Relaxed surfaces of CaPbTe2 (R-3m)

Miller indices refer to the conventional cell with roughly a = 4.6 Å, c = 22.4 Å. A slab's termination, or an adsorbate's site, needn't be the most stable one. Unless it was free, the lattice is the bulk crystal's, which may come from another functional.

A (10-14) slab (5 Ca, 5 Pb and 10 Te atoms), relaxed in r2SCAN:
20
Lattice="4.5687 0 0 0 9.1827 0 0 0 28.0424" pbc="T T F"
Te 0 4.707 7.498
Te 0 9.141 7.539
Pb 2.284 2.276 7.684
Ca 2.284 6.922 7.704
Pb 0 4.655 10.646
Ca 0 0.01 10.726
Te 2.284 2.259 10.748
Te 2.284 6.94 10.792
Te 0 0.042 13.94
Ca 2.284 2.273 14.021
Pb 2.284 6.864 14.021
Te 0 4.504 14.103
Te 2.284 2.287 17.294
Ca 0 4.536 17.317
Te 2.284 6.788 17.25
Pb 0 9.074 17.396
Ca 2.284 6.807 20.338
Pb 2.284 2.27 20.359
Te 0 4.588 20.503
Te 0 9.022 20.544

A (10-17) slab (12 Ca, 12 Pb and 24 Te atoms), relaxed in r2SCAN:
48
Lattice="9.1374 0 0 -2.2844 11.9048 0 0 0 30.0081" pbc="T T F"
Pb -0.016 6.652 7.75
Te 6.908 4.731 8.17
Te 2.24 4.783 8.173
Ca 0.029 2.73 8.936
Ca 4.545 2.763 8.918
Te 2.312 0.549 9.325
Te 6.833 0.561 9.351
Pb 2.366 10.288 10.176
Pb 6.759 10.263 10.178
Te -0.01 7.923 10.583
Te 4.576 7.995 10.644
Ca 2.319 5.809 11.178
Ca 6.817 5.793 11.166
Te -0.001 3.619 11.904
Te 4.57 3.608 11.871
Pb 2.281 1.374 12.377
Pb 6.861 1.412 12.442
Te 2.272 10.972 13.17
Te 6.866 10.975 13.158
Ca -0.001 8.763 13.724
Ca 4.571 8.768 13.678
Te 6.86 6.649 14.296
Te 2.277 6.652 14.294
Pb 0.016 4.426 14.993
Pb 4.553 4.411 15.015
Te 2.291 2.184 15.714
Te 6.846 2.187 15.712
Ca -0.002 0.068 16.33
Ca 4.57 0.074 16.285
Te 0.012 9.769 16.838
Te 4.555 9.766 16.85
Pb 6.845 7.424 17.566
Pb 2.288 7.463 17.631
Te -0.001 5.228 18.138
Te 4.569 5.218 18.105
Ca 2.249 3.028 18.831
Ca 6.889 3.043 18.842
Te -0.008 0.842 19.364
Te 4.579 0.913 19.425
Pb -0.082 10.454 19.832
Pb 4.663 10.479 19.831
Te 2.256 8.288 20.683
Te 6.873 8.276 20.658
Ca 0.024 6.073 21.09
Ca 4.539 6.106 21.072
Te 2.329 4.054 21.835
Te 6.798 4.105 21.838
Pb 4.585 2.184 22.258

A (0001) slab (4 Ca, 4 Pb and 8 Te atoms), relaxed in r2SCAN:
16
Lattice="4.5687 0 0 0 7.9132 0 0 0 30.0522" pbc="T T F"
Pb 0 0.172 7.966
Te 2.284 6.625 9.401
Te 0 2.651 9.469
Ca 2.284 1.365 11.227
Ca 0 5.235 11.308
Te 2.284 3.979 13.094
Te 0 7.89 13.078
Pb 2.284 6.612 14.98
Pb 0 2.62 15.072
Te 2.284 1.342 16.975
Te 0 5.253 16.958
Ca 2.284 3.997 18.745
Ca 0 7.867 18.826
Te 2.284 6.581 20.584
Te 0 2.607 20.651
Pb 2.284 1.147 22.086

A (10-11) slab (8 Ca, 8 Pb and 16 Te atoms), relaxed in r2SCAN:
32
Lattice="7.9655 0 0 2.6204 8.7536 0 0 0 30.6083" pbc="T T F"
Pb 5.731 5.47 7.776
Te 6.782 2.774 8.47
Te 8.145 7.049 8.493
Ca 7.941 0.068 9.608
Ca 9.225 4.338 9.636
Te 3.964 5.989 10.276
Te 2.605 1.589 10.399
Pb 5.327 3.089 11.303
Pb 6.694 7.609 11.292
Te 6.694 0.371 12.39
Te 8.005 4.771 12.426
Ca 1.372 1.991 13.339
Ca 2.652 6.344 13.405
Te 5.21 7.967 14.332
Te 3.916 3.609 14.351
Pb 5.281 0.801 15.34
Pb 6.615 5.176 15.268
Te 7.98 2.368 16.257
Te 9.306 6.764 16.276
Ca 3.899 8.387 17.203
Ca 2.559 3.985 17.269
Te 3.892 1.206 18.183
Te 5.202 5.606 18.219
Pb 6.569 2.888 19.306
Pb 7.822 7.121 19.316
Te 1.326 4.387 20.209
Te 10.553 8.741 20.333
Ca 2.671 1.639 20.972
Ca 3.955 5.909 21
Te 5.114 3.203 22.139
Te 6.372 7.682 22.115
Pb 6.165 0.507 22.832
